Relaxed crystal structures

LaGeAsO6 (P312), relaxed in PBEsol:
{"group": "P312", "cell": {"a": 4.943, "c": 5.217}, "sites": [["La", "1a", 0, 0, 0], ["Ge", "1d", "1/3", "2/3", 0.5], ["As", "1f", "2/3", "1/3", 0.5], ["O", "6l", 0.3829, 0.008, 0.2977]]}

La2GeMoO8 (I-4), relaxed in r2SCAN:
{"group": "I-4", "cell": {"a": 5.292, "c": 11.702}, "sites": [["Ge", "2a", 0, 0, 0], ["Mo", "2c", 0, 0.5, 0.25], ["La", "2b", 0, 0, 0.5], ["La", "2d", 0, 0.5, 0.75], ["O", "8g", 0.2376, 0.1505, 0.0838], ["O", "8g", 0.86, 0.7489, 0.3292]]}

LaGe2O5F (Cm), relaxed in r2SCAN:
{"group": "Cm", "cell": {"a": 5.03, "b": 8.629, "c": 5.21, "beta": 88.93}, "sites": [["La", "2a", 0, 0, 0], ["Ge", "4b", 0.0443, 0.3214, 0.5203], ["F", "2a", 0.4133, 0, 0.2718], ["O", "2a", 0.6512, 0, 0.6837], ["O", "4b", 0.8476, 0.1923, 0.3081], ["O", "4b", 0.2304, 0.1847, 0.7194]]}
